Relaxed structures from a DFT study of Bi on Ga's site in GaAl7N8 (Cm)

They can include metastable forms and reference structures, such as a clean host or a free molecule. Learned potentials proposed many of the starting structures, and made any amorphous part.

A periodic cell (Al28BiGa3N32, charge +2), relaxed in r2SCAN:
64
Lattice="-5.0094 -6.2314 -5.3961 5.0094 -6.2314 5.3961 -5.0098 -6.2314 5.3975" pbc="T T T"
Al -5.018 -7.817 -2.619
N -4.369 -9.363 -1.832
Al -2.48 -9.352 -1.798
N -4.414 -6.23 -1.819
Al -2.505 -6.23 -1.801
Al -2.481 -3.108 -1.798
N -6.962 -12.461 0.002
Al -5.023 -12.462 0.006
N -1.892 -9.359 0.005
N -6.955 -9.33 -0.009
Ga -5.013 -9.346 -0.015
Al -4.995 -6.23 -0.008
N -1.951 -6.23 -0.004
Ga -0.003 -6.23 -0.003
N -1.893 -3.101 0.005
Al -7.417 -10.869 0.93
N -4.434 -10.935 0.927
Al -2.567 -10.844 0.94
N -4.381 -7.764 0.889
Al -2.492 -7.787 0.894
N 0.628 -7.798 0.927
Al -2.492 -4.672 0.894
N 0.627 -4.661 0.926
N 0.673 -10.749 0.994
N 0.676 -1.711 0.994
Al -5.016 -7.843 2.626
N -6.894 -14.02 2.722
Al -5.004 -14.006 2.721
N -1.896 -14.021 2.695
N -6.894 -10.902 2.722
Al -5.004 -10.916 2.721
N -1.896 -10.901 2.695
N -1.888 -7.808 2.687
Al 0.003 -7.795 2.692
N -1.888 -4.652 2.687
Al 0.003 -4.664 2.691
Al -0.009 -10.874 2.778
N -4.322 -6.23 3.396
Al -2.389 -6.23 3.548
Al 2.429 -6.23 3.522
N -4.415 -15.586 3.598
Al -2.509 -15.58 3.593
N -4.373 -12.461 3.567
Al -2.486 -12.461 3.602
N -4.416 -9.337 3.598
Al -2.509 -9.342 3.593
N 0.639 -9.328 3.566
N 0.552 -6.229 3.599
Al -5.011 -15.494 5.384
N -1.885 -12.462 5.394
Al -5.011 -9.427 5.385
N -1.946 -9.361 5.388
Ga -0.004 -9.344 5.383
Bi -4.989 -6.23 5.385
N 2.911 -6.228 5.392
Al -2.495 -14.004 6.291
Al -2.495 -10.919 6.29
N 0.628 -10.927 6.285
Al -2.406 -7.822 6.326
N 0.578 -7.756 6.325
Al 2.445 -7.844 6.335
Al -0.006 -10.848 8.022
N -1.891 -14.007 8.099
N -1.89 -10.916 8.098

A periodic cell (Al28BiGa3N32), relaxed in r2SCAN:
64
Lattice="-5.0094 -6.2314 -5.3961 5.0094 -6.2314 5.3961 -5.0098 -6.2314 5.3975" pbc="T T T"
Al -4.992 -7.834 -2.637
N -4.369 -9.385 -1.798
Al -2.479 -9.367 -1.774
N -4.422 -6.231 -1.804
Al -2.517 -6.23 -1.782
Al -2.479 -3.095 -1.773
N -6.904 -12.462 0.021
Al -4.906 -12.463 0.025
N -2.474 -12.463 0.011
Bi -0.074 -12.46 0
N -1.89 -9.373 0.03
N -6.959 -9.319 -0.002
Ga -5.032 -9.339 -0.001
Al 0.025 -9.3 0.033
Al -4.997 -6.231 0
N -1.956 -6.231 0.017
Ga -0.006 -6.231 0.011
Al 0.024 -3.161 0.032
N -1.89 -3.089 0.031
Al -7.42 -10.878 0.945
Al -2.624 -10.868 0.946
N -4.386 -7.769 0.881
Al -2.5 -7.798 0.909
N 0.625 -7.787 0.93
Al -2.5 -4.664 0.909
N 0.624 -4.674 0.93
N -4.497 -10.883 0.985
N 0.745 -10.676 1.058
N 0.743 -1.784 1.057
Al -4.987 -7.802 2.645
N -1.894 -14.023 2.7
N -1.894 -10.901 2.701
N -1.887 -7.826 2.692
Al -0.011 -7.803 2.692
Al -0.011 -4.659 2.692
N -1.887 -4.635 2.692
N -6.901 -14.023 2.764
Al -5.024 -14.024 2.759
N -6.9 -10.901 2.764
Al -5.024 -10.9 2.759
Al 0.018 -10.858 2.76
N -4.241 -6.232 3.315
N -4.419 -15.596 3.621
Al -2.514 -15.577 3.605
N -4.372 -12.462 3.578
Al -2.477 -12.462 3.603
N -4.419 -9.329 3.621
Al -2.514 -9.347 3.605
N 0.641 -9.308 3.599
Al -2.389 -6.231 3.571
N 0.494 -6.231 3.551
Al 2.378 -6.231 3.561
N -1.889 -12.462 5.403
N -1.95 -9.374 5.394
Ga -0.023 -9.354 5.396
Al -2.499 -14.006 6.307
Al -2.499 -10.918 6.308
N 0.623 -10.924 6.278
Al -2.411 -7.815 6.341
Al 2.386 -7.825 6.342
N 0.512 -7.811 6.382
Al 0.023 -10.892 8.042
N -1.889 -13.998 8.111
N -1.889 -10.928 8.112

A periodic cell (Al28BiGa3N32, charge -2), relaxed in r2SCAN:
64
Lattice="-5.0094 -6.2314 -5.3961 5.0094 -6.2314 5.3961 -5.0098 -6.2314 5.3975" pbc="T T T"
Al -4.947 -7.815 -2.698
N -4.387 -9.38 -1.777
Al -7.495 -9.326 -1.806
Al -2.502 -9.328 -1.811
N -4.406 -6.227 -1.773
Al -2.502 -6.22 -1.78
Al -2.466 -3.085 -1.777
Bi -0.262 -12.244 -0.134
N -6.811 -12.463 0.016
Al -4.781 -12.455 0.005
N -2.694 -12.422 -0.032
N -6.949 -9.32 -0.008
Ga -5.034 -9.318 0.002
N -1.944 -9.306 0.013
N -1.958 -6.207 0.02
N -1.884 -3.082 0.022
Al -7.381 -10.904 0.944
Al -2.643 -10.818 0.91
N -4.401 -7.753 0.893
Al -2.514 -7.764 0.909
N 0.614 -7.837 0.879
N 0.605 -4.695 0.875
Al -2.503 -4.645 0.922
N -4.512 -10.838 1.012
N 0.823 -10.678 1.114
N 0.89 -1.934 1.145
Al 0.005 -7.823 2.648
Al -4.985 -14.015 2.748
N -1.863 -14.002 2.686
N -1.873 -10.894 2.665
Al 0.052 -10.877 2.75
Al -4.966 -7.794 2.671
N -1.859 -7.83 2.671
N -1.868 -4.623 2.69
Al 0.002 -4.635 2.65
N -6.846 -13.988 2.779
N -6.869 -10.892 2.781
Al -5.006 -10.886 2.776
N -4.167 -6.271 3.284
N 0.475 -6.231 3.468
Al 2.353 -6.186 3.508
N -4.363 -15.552 3.595
Al -2.452 -12.453 3.583
N -4.342 -12.45 3.565
N -4.393 -9.325 3.62
Al -2.49 -9.336 3.584
N 0.66 -9.309 3.598
Al -2.347 -6.237 3.587
N -1.896 -9.371 5.343
Al -5.011 -15.654 5.379
Ga -5.015 -12.488 5.39
N -1.896 -12.453 5.393
Al 0.009 -12.445 5.419
Ga 0.01 -9.36 5.408
Al -4.955 -9.32 5.445
Al -2.512 -14.014 6.286
Al -2.523 -10.873 6.264
N 0.619 -10.923 6.322
Al -2.387 -7.813 6.333
Al 2.446 -7.782 6.312
N 0.546 -7.829 6.385
N -1.936 -10.883 8.046
N -1.886 -13.978 8.1
Al 0.005 -10.905 8.149

A periodic cell (Al28BiGa3N32, charge -2, atomic moments summing to 1.3 μB), relaxed in r2SCAN:
64
Lattice="-5.0094 -6.2314 -5.3961 5.0094 -6.2314 5.3961 -5.0098 -6.2314 5.3975" pbc="T T T"
Al -4.971 -7.787 -2.7
N -4.363 -9.356 -1.81
Al -7.507 -9.344 -1.799
Al -2.479 -9.344 -1.792
N -4.405 -6.221 -1.782
Al -2.505 -6.22 -1.783
Al -2.478 -3.098 -1.792
N -6.8 -12.452 0.01
Al -4.788 -12.453 0.006
Bi -0.325 -12.452 -0.005
N -6.924 -9.308 -0.026
Ga -5.012 -9.307 -0.009
N -1.904 -9.343 0.021
Al -4.992 -6.22 0.012
N -1.951 -6.22 0.018
N -1.905 -3.098 0.021
Al -7.375 -10.885 0.927
Al -2.616 -10.855 0.931
N -4.39 -7.75 0.901
Al -2.504 -7.779 0.917
N 0.622 -7.796 0.883
Al -2.505 -4.661 0.918
N 0.621 -4.646 0.883
N -4.5 -10.831 0.998
N 0.852 -10.627 1.08
N 0.853 -1.816 1.08
N -1.893 -14.019 2.699
N -1.893 -10.885 2.697
Al 0.038 -10.887 2.697
Al -4.975 -7.756 2.706
N -1.853 -7.829 2.679
Al 0.011 -7.815 2.655
N -1.853 -4.612 2.679
Al 0.011 -4.628 2.655
N -6.866 -14.002 2.774
Al -5.002 -14.025 2.761
N -6.866 -10.902 2.772
Al -5.002 -10.88 2.761
N -4.137 -6.221 3.273
N 0.488 -6.221 3.467
Al 2.383 -6.22 3.528
N -4.394 -15.583 3.611
N -4.354 -12.453 3.566
Al -2.462 -12.452 3.588
N -4.394 -9.322 3.611
Al -2.498 -9.33 3.597
N 0.646 -9.317 3.586
Al -2.343 -6.22 3.581
Al -4.975 -15.605 5.414
Ga -5.009 -12.453 5.396
N -1.889 -12.453 5.394
N -1.916 -9.364 5.37
Ga -0.003 -9.366 5.387
Al -4.976 -9.301 5.414
N 2.267 -6.221 5.378
Al -2.502 -14.018 6.281
Al -2.503 -10.887 6.28
N 0.619 -10.922 6.297
Al -2.365 -7.787 6.324
Al 2.394 -7.818 6.329
N 0.51 -7.843 6.394
N -1.9 -14.001 8.078
N -1.9 -10.903 8.077
Al 0.035 -10.918 8.102

A periodic cell (Al28BiGa3N32, charge -4), relaxed in r2SCAN:
64
Lattice="-5.0094 -6.2314 -5.3961 5.0094 -6.2314 5.3961 -5.0098 -6.2314 5.3975" pbc="T T T"
Al -4.991 -7.778 -2.752
Al -7.514 -9.372 -1.804
N -4.385 -9.363 -1.808
Al -2.51 -9.344 -1.813
N -4.419 -6.242 -1.773
Al -2.517 -6.242 -1.779
Al -2.511 -3.14 -1.814
Al -0.002 -9.471 0.008
N -6.913 -9.334 -0.049
Ga -5.013 -9.323 -0.01
N -1.955 -9.331 0.01
Al -5.017 -6.242 0.027
N -1.985 -6.242 0.027
Ga -0.031 -6.241 -0.01
N -1.954 -3.153 0.01
Al -0.002 -3.011 0.009
N 0.587 -7.822 0.836
N 0.588 -4.659 0.837
Al -7.366 -10.901 0.931
Al -2.593 -10.883 0.913
N -4.43 -7.776 0.912
Al -2.547 -7.788 0.941
Al -2.547 -4.695 0.94
N -4.501 -10.844 1.004
N 0.93 -10.54 1.142
N 0.929 -1.938 1.14
Al 0.018 -10.936 2.644
Al 0.024 -7.854 2.625
Al 0.024 -4.629 2.625
N -1.923 -14.043 2.709
N -1.924 -10.903 2.709
N -1.829 -7.871 2.671
N -1.829 -4.612 2.671
Al -4.992 -14.054 2.765
N -6.845 -14.007 2.787
N -6.845 -10.94 2.787
Al -4.993 -10.89 2.765
Al -5.004 -7.735 2.768
N -4.039 -6.242 3.142
N 0.48 -6.241 3.422
Al 2.4 -6.241 3.513
N -4.397 -15.611 3.61
N -4.361 -12.472 3.561
Al -2.477 -12.473 3.589
N 0.624 -9.35 3.59
N -4.397 -9.334 3.611
Al -2.505 -9.343 3.593
Al -2.313 -6.242 3.56
N -1.904 -9.379 5.348
N -1.917 -12.472 5.395
Ga -0.003 -9.389 5.386
N -1.767 -6.241 5.4
Al 0.228 -6.241 5.389
N 2.181 -6.239 5.354
Bi 4.544 -6.24 5.365
Al -2.54 -14.067 6.255
Al -2.539 -10.879 6.255
N 0.579 -10.939 6.308
Al -2.356 -7.813 6.326
Al 2.418 -7.829 6.308
N 0.51 -7.868 6.4
N -1.945 -14.047 8.04
N -1.944 -10.899 8.04
Al 0.006 -10.979 8.165

A periodic cell (Al28BiGa3N32, charge -3, atomic moments summing to 0.6 μB), relaxed in r2SCAN:
64
Lattice="-5.0094 -6.2314 -5.3961 5.0094 -6.2314 5.3961 -5.0098 -6.2314 5.3975" pbc="T T T"
Al -4.959 -7.788 -2.716
N -4.38 -9.362 -1.788
Al -7.499 -9.337 -1.801
Al -2.501 -9.323 -1.81
N -4.405 -6.222 -1.769
Al -2.501 -6.217 -1.776
Al -2.477 -3.095 -1.789
Bi -0.414 -12.342 -0.094
N -6.787 -12.46 0.016
Al -4.782 -12.454 0.005
N -6.925 -9.315 -0.024
Ga -5.016 -9.31 0.001
N -1.948 -9.305 0.015
N -1.961 -6.21 0.026
Ga -0.008 -6.243 -0.003
N -1.908 -3.099 0.022
Al -7.361 -10.894 0.94
Al -2.611 -10.844 0.908
Al -2.522 -7.763 0.923
N 0.606 -7.832 0.863
N -4.407 -7.749 0.908
Al -2.514 -4.654 0.93
N 0.6 -4.667 0.862
N -4.502 -10.829 1.012
N 0.885 -10.626 1.119
N 0.922 -1.926 1.15
Al 0.018 -7.827 2.641
Al 0.016 -4.622 2.644
N -1.882 -14.011 2.695
N -1.887 -10.885 2.688
Al 0.048 -10.891 2.704
Al -4.976 -7.754 2.718
N -1.841 -7.837 2.671
N -1.847 -4.608 2.683
N -6.838 -13.985 2.789
Al -4.982 -14.025 2.764
N -6.849 -10.9 2.79
Al -4.991 -10.88 2.775
N -4.1 -6.24 3.246
N 0.482 -6.226 3.448
Al 2.382 -6.201 3.515
N -4.374 -15.575 3.607
N -4.343 -12.452 3.568
Al -2.457 -12.451 3.584
N -4.388 -9.318 3.616
Al -2.491 -9.328 3.59
N 0.653 -9.318 3.594
Al -2.322 -6.227 3.582
N -1.89 -9.368 5.346
Al -5.01 -15.683 5.394
N -1.899 -12.452 5.393
Al 0.008 -12.447 5.424
Ga 0.013 -9.37 5.4
Al -4.971 -9.271 5.428
N 2.222 -6.213 5.363
Al -2.52 -14.028 6.272
Al -2.528 -10.865 6.26
N 0.61 -10.925 6.324
Al -2.357 -7.806 6.335
Al 2.428 -7.794 6.313
N 0.526 -7.844 6.398
N -1.939 -10.878 8.043
N -1.907 -14 8.069
Al 0.006 -10.932 8.164

A periodic cell (Al28BiGa3N32, charge -1, atomic moments summing to 0.6 μB), relaxed in r2SCAN:
64
Lattice="-5.0094 -6.2314 -5.3961 5.0094 -6.2314 5.3961 -5.0098 -6.2314 5.3975" pbc="T T T"
Al -4.96 -7.811 -2.683
N -4.366 -9.373 -1.808
Al -2.476 -9.348 -1.793
N -4.408 -6.224 -1.789
Al -2.504 -6.221 -1.783
Al -2.467 -3.086 -1.778
Bi -0.199 -12.312 -0.095
N -6.83 -12.455 0.012
Al -4.803 -12.455 0.01
N -2.649 -12.441 -0.016
N -6.946 -9.315 -0.013
Ga -5.025 -9.319 -0.014
N -1.908 -9.339 0.021
Al -4.992 -6.218 0.007
N -1.948 -6.214 0.015
N -1.881 -3.079 0.024
Al -7.38 -10.892 0.939
Al -2.636 -10.837 0.926
N -4.385 -7.756 0.878
Al -2.498 -7.776 0.904
N 0.625 -7.813 0.897
N 0.623 -4.666 0.898
Al -2.496 -4.65 0.91
N -4.506 -10.843 0.995
N 0.805 -10.68 1.094
N 0.81 -1.789 1.06
Al -4.968 -7.801 2.65
N -1.871 -14.008 2.685
N -1.875 -10.896 2.677
N -1.866 -7.829 2.676
Al 0.002 -7.812 2.664
N -1.875 -4.625 2.686
Al -0.003 -4.642 2.663
N -6.875 -14.004 2.764
Al -5.005 -14.019 2.755
N -6.878 -10.893 2.773
Al -5.01 -10.889 2.764
Al 0.045 -10.863 2.757
N -4.187 -6.262 3.3
N 0.485 -6.226 3.491
Al 2.365 -6.207 3.524
N -4.384 -15.573 3.606
Al -2.494 -15.562 3.592
N -4.353 -12.453 3.568
Al -2.46 -12.455 3.586
N -4.4 -9.325 3.614
Al -2.497 -9.34 3.591
N 0.654 -9.303 3.601
Al -2.351 -6.233 3.58
Al -4.986 -15.598 5.404
Ga -5.007 -12.467 5.397
N -1.887 -12.455 5.392
N -1.924 -9.367 5.368
Ga -0.006 -9.358 5.404
Al -4.962 -9.337 5.429
Al -2.498 -14.009 6.292
Al -2.502 -10.895 6.28
N 0.625 -10.925 6.304
Al -2.391 -7.795 6.323
Al 2.408 -7.805 6.326
N 0.524 -7.827 6.388
N -1.88 -13.985 8.101
N -1.904 -10.906 8.073
Al 0.024 -10.903 8.1

A periodic cell (Al28BiGa3N32, charge +1, atomic moments summing to 0.7 μB), relaxed in r2SCAN:
64
Lattice="-5.0094 -6.2314 -5.3961 5.0094 -6.2314 5.3961 -5.0098 -6.2314 5.3975" pbc="T T T"
Al -5.005 -7.828 -2.631
N -4.365 -9.376 -1.819
Al -2.476 -9.358 -1.792
N -4.416 -6.23 -1.818
Al -2.509 -6.23 -1.801
Al -2.476 -3.101 -1.792
N -6.951 -12.461 0.003
Al -5.009 -12.461 0.007
N -2.225 -12.461 0
N -1.889 -9.363 0.01
N -6.952 -9.327 -0.012
Ga -5.016 -9.35 -0.015
Al -4.992 -6.23 -0.011
N -1.952 -6.23 -0.003
Ga -0.004 -6.23 -0.005
N -1.889 -3.096 0.011
Al -7.429 -10.868 0.934
N -4.455 -10.924 0.941
Al -2.582 -10.859 0.934
N -4.382 -7.772 0.873
Al -2.494 -7.792 0.893
N 0.63 -7.787 0.921
Al -2.494 -4.668 0.893
N 0.63 -4.673 0.922
N 0.707 -10.692 1.031
N 0.707 -1.767 1.031
Al -5.001 -7.823 2.623
N -6.892 -14.021 2.733
Al -5.008 -14.013 2.729
N -1.894 -14.024 2.694
N -6.892 -10.901 2.733
Al -5.008 -10.909 2.729
N -1.894 -10.898 2.694
N -1.879 -7.814 2.681
Al 0.005 -7.796 2.687
Al 0.004 -4.663 2.687
N -1.88 -4.645 2.681
Al 0.005 -10.863 2.765
N -4.277 -6.229 3.312
Al -2.396 -6.23 3.542
Al 2.418 -6.23 3.541
N -4.414 -15.589 3.6
Al -2.508 -15.581 3.592
N -4.37 -12.461 3.566
Al -2.479 -12.461 3.595
N -4.414 -9.333 3.6
Al -2.508 -9.341 3.592
N 0.644 -9.315 3.577
N 0.535 -6.23 3.585
Al -4.997 -15.508 5.401
N -1.883 -12.461 5.39
Al -4.997 -9.414 5.401
N -1.943 -9.364 5.384
Ga -0.007 -9.342 5.381
Al -2.493 -14.004 6.29
Al -2.493 -10.918 6.29
N 0.627 -10.919 6.27
Al -2.419 -7.823 6.33
N 0.554 -7.767 6.338
Al 2.427 -7.832 6.331
Al 0.008 -10.867 8.02
N -1.889 -14.003 8.096
N -1.889 -10.919 8.096
Bi -0.001 -12.461 10.771

A periodic cell (Al56BiGa7N64, charge +2), relaxed in r2SCAN:
128
Lattice="-10.0192 -6.2314 0.0014 10.0192 -6.2314 -0.0014 -0.0004 -6.2314 10.7936" pbc="T T T"
N -1.908 -9.349 0.005
N -6.953 -6.231 0.003
N -1.907 -3.114 0.005
Al 2.605 -10.87 0.93
Al -2.565 -10.846 0.942
Al -7.414 -7.824 0.931
N -4.414 -7.759 0.923
Al -2.516 -7.78 0.911
N 0.616 -7.802 0.931
Al 2.511 -7.776 0.91
N 5.597 -7.756 0.925
Al 7.454 -7.849 0.94
N -4.414 -4.703 0.923
Al -2.516 -4.682 0.911
N 0.616 -4.66 0.931
Al 2.511 -4.687 0.91
N 5.598 -4.705 0.925
N 0.671 -10.743 0.995
N 0.671 -1.718 0.993
N -1.895 -10.901 2.696
N 3.128 -10.906 2.716
N -6.892 -7.787 2.717
Al -4.991 -7.789 2.718
N -1.903 -7.795 2.697
Al -0.004 -7.782 2.708
N 3.105 -7.785 2.702
Al 4.997 -7.786 2.711
N 8.124 -7.793 2.694
Al -4.991 -4.672 2.717
N -1.903 -4.668 2.697
Al -0.004 -4.681 2.709
N 3.105 -4.678 2.702
Al 4.997 -4.677 2.711
Al -0.011 -14.052 2.782
Al -0.011 -10.874 2.783
Al -2.497 -12.463 3.603
N 0.594 -12.463 3.586
Al 2.509 -12.462 3.599
Al -7.487 -9.353 3.608
N -4.412 -9.353 3.598
Al 7.503 -9.355 3.601
Al -2.516 -9.339 3.602
N 0.635 -9.33 3.571
Al 2.533 -9.341 3.607
N 5.607 -9.34 3.597
N -4.378 -6.231 3.565
Al -2.485 -6.231 3.598
N 0.591 -6.231 3.596
Al 2.494 -6.231 3.596
N 5.635 -6.231 3.555
N 0.634 -3.133 3.571
N -1.897 -12.463 5.394
Al 0.006 -12.463 5.405
N 3.052 -12.463 5.395
Ga 5.005 -12.462 5.396
N -6.904 -9.345 5.4
Al -5 -9.345 5.399
N -1.952 -9.348 5.396
Ga -0.003 -9.348 5.397
N 3.116 -9.349 5.4
Al 5.02 -9.349 5.398
N 8.067 -9.347 5.394
Ga 10.016 -9.345 5.395
N -1.9 -6.231 5.398
Al 0.005 -6.231 5.387
N 3.058 -6.231 5.393
Ga 5.01 -6.231 5.394
Al -2.5 -14.016 6.3
N 0.614 -13.989 6.317
Al 2.509 -14.024 6.298
Al -7.497 -10.898 6.291
N -4.389 -10.872 6.314
Al -2.5 -10.91 6.3
N 0.614 -10.936 6.317
Al 2.509 -10.902 6.298
N 5.626 -10.875 6.321
Al 7.513 -10.908 6.288
N -4.394 -7.819 6.321
Al -2.507 -7.786 6.289
N 0.627 -7.758 6.299
Al 2.523 -7.796 6.29
N 5.63 -7.821 6.312
N 0.627 -4.704 6.298
Al -0.011 -17.084 8.03
Al -0.012 -7.843 8.03
N -1.901 -14.018 8.099
Al -0.003 -14.009 8.089
N 3.101 -14.026 8.094
N -6.891 -10.887 8.087
Al -4.99 -10.894 8.086
N -1.901 -10.908 8.099
Al -0.003 -10.917 8.089
N 3.101 -10.901 8.094
Al 4.994 -10.9 8.087
N 8.124 -10.913 8.097
Al -5.025 -7.794 8.088
N -1.895 -7.782 8.098
N 3.129 -7.807 8.086
Al 5.03 -7.8 8.084
N 0.687 -6.232 8.809
Al -7.395 -12.463 8.948
Al 7.445 -12.463 8.919
Al -2.495 -15.576 8.988
N 0.585 -15.584 8.996
Al 2.499 -15.575 8.982
N -4.433 -12.463 8.993
Al -2.521 -12.463 8.986
N 0.619 -12.463 8.958
Al 2.516 -12.463 8.989
N 5.577 -12.463 8.988
Al -2.495 -9.35 8.988
Al 2.499 -9.351 8.982
N 5.637 -9.355 8.952
N -4.383 -9.339 8.953
N 0.585 -9.343 8.996
N 3.057 -15.564 10.782
Al -0.016 -15.494 10.777
Bi -9.994 -12.461 10.788
Al -4.999 -12.463 10.792
N -1.968 -12.463 10.788
Ga -0.014 -12.463 10.787
N 3.098 -12.463 10.791
Al 4.99 -12.462 10.791
N 7.93 -12.463 10.79
Al -0.015 -9.432 10.777
N 3.057 -9.362 10.782
Ga 5.006 -9.35 10.777
Ga -5.014 -9.343 10.779

A periodic cell (Al56BiGa7N64), relaxed in r2SCAN:
128
Lattice="-10.0192 -6.2314 0.0014 10.0192 -6.2314 -0.0014 -0.0004 -6.2314 10.7936" pbc="T T T"
N -1.9 -9.357 0.018
Al 0.016 -9.292 0.02
N -6.934 -6.232 0.005
Al -5.005 -6.231 0.006
N -1.956 -6.232 0.001
N 3.146 -6.232 0.005
Al 5.105 -6.231 0.007
N 7.59 -6.231 0.002
Al 0.016 -3.171 0.021
N -1.9 -3.106 0.019
Al -2.612 -10.867 0.936
Al 2.572 -10.872 0.936
Al -7.447 -7.823 0.938
Al -2.501 -7.789 0.911
N 0.629 -7.786 0.928
Al 2.532 -7.772 0.906
Al 7.407 -7.827 0.935
N -4.396 -7.75 0.929
N -4.396 -4.713 0.928
Al -2.501 -4.675 0.911
N 0.63 -4.677 0.928
Al 2.533 -4.69 0.906
N 5.539 -7.811 0.965
N 5.539 -4.652 0.965
N 0.726 -10.675 1.051
N 0.727 -1.788 1.051
Al -5.04 -10.899 2.734
N -1.9 -10.902 2.697
N 3.145 -10.91 2.729
N -6.874 -7.785 2.73
Al -4.984 -7.787 2.718
N -1.893 -7.795 2.703
Al 0.012 -7.787 2.704
N 3.09 -7.787 2.72
Al 4.979 -7.796 2.732
N 8.119 -7.793 2.696
Al -4.985 -4.676 2.718
N -1.893 -4.668 2.703
Al 0.012 -4.676 2.704
N 3.09 -4.677 2.72
Al 0.005 -10.869 2.75
Al 0.005 -1.595 2.75
Al -2.494 -12.463 3.596
N 0.593 -12.463 3.596
Al 2.506 -12.463 3.598
Al 2.519 -9.35 3.609
Al -7.501 -9.344 3.61
N -4.411 -9.348 3.613
Al -2.512 -9.345 3.601
N 0.626 -9.33 3.592
N 5.608 -9.346 3.611
Al 7.507 -9.35 3.6
N -4.367 -6.231 3.572
Al -2.475 -6.231 3.601
N 0.587 -6.231 3.6
Al 2.485 -6.232 3.607
N 5.628 -6.232 3.564
N 0.626 -3.133 3.592
Ga -0.009 -15.572 5.402
Ga -5.01 -12.462 5.405
N -1.901 -12.463 5.398
Al 0.005 -12.462 5.402
N 3.051 -12.463 5.401
Ga 5.006 -12.463 5.4
Ga -0.009 -9.353 5.401
Al 5.018 -9.35 5.404
N -6.905 -9.345 5.405
Al -5.001 -9.344 5.405
N -1.96 -9.348 5.401
N 3.114 -9.349 5.403
N 8.06 -9.346 5.4
N -1.896 -6.231 5.403
Al 0.011 -6.231 5.394
N 3.056 -6.231 5.403
Al -2.494 -14.016 6.308
N 0.611 -13.984 6.325
Al 2.503 -14.025 6.302
Al -7.503 -10.898 6.305
N -4.383 -10.872 6.319
Al -2.495 -10.909 6.308
N 0.611 -10.94 6.324
Al 2.503 -10.9 6.302
N 5.626 -10.873 6.32
Al 7.516 -10.91 6.302
N -4.394 -7.821 6.321
Al -2.503 -7.784 6.303
N 0.623 -7.775 6.283
Al 2.516 -7.796 6.303
N 5.636 -7.822 6.317
N 0.623 -4.688 6.283
Al 0.015 -7.802 8.039
Al 0.015 -4.661 8.039
Al -4.979 -14.034 8.097
N -1.894 -14.021 8.106
Al 0.009 -14.015 8.104
N 3.091 -14.033 8.093
N -6.865 -10.879 8.087
Al -4.979 -10.892 8.097
N -1.894 -10.905 8.106
Al 0.009 -10.91 8.104
N 3.091 -10.893 8.093
Al 4.981 -10.891 8.083
N 8.129 -10.923 8.1
Al -5.038 -7.803 8.084
N -1.891 -7.771 8.102
N 3.154 -7.815 8.085
N 0.765 -6.231 8.692
Al -7.416 -12.463 8.942
N 5.52 -12.463 8.935
Al 7.398 -12.463 8.949
Al -2.475 -15.591 9.002
N 0.588 -15.589 9
Al 2.498 -15.585 8.987
N -4.416 -12.463 8.998
Al -2.508 -12.463 8.995
N 0.637 -12.463 8.96
Al 2.545 -12.463 9.007
N 5.652 -9.359 8.957
N -4.367 -9.335 8.958
Al -2.474 -9.335 9.003
N 0.588 -9.337 9.001
Al 2.498 -9.341 8.987
Ga -5.024 -15.562 10.782
N 3.062 -15.569 10.778
Ga 0 -12.463 10.79
Bi 9.943 -12.463 10.771
Ga -5.024 -9.364 10.783
N 3.062 -9.357 10.777
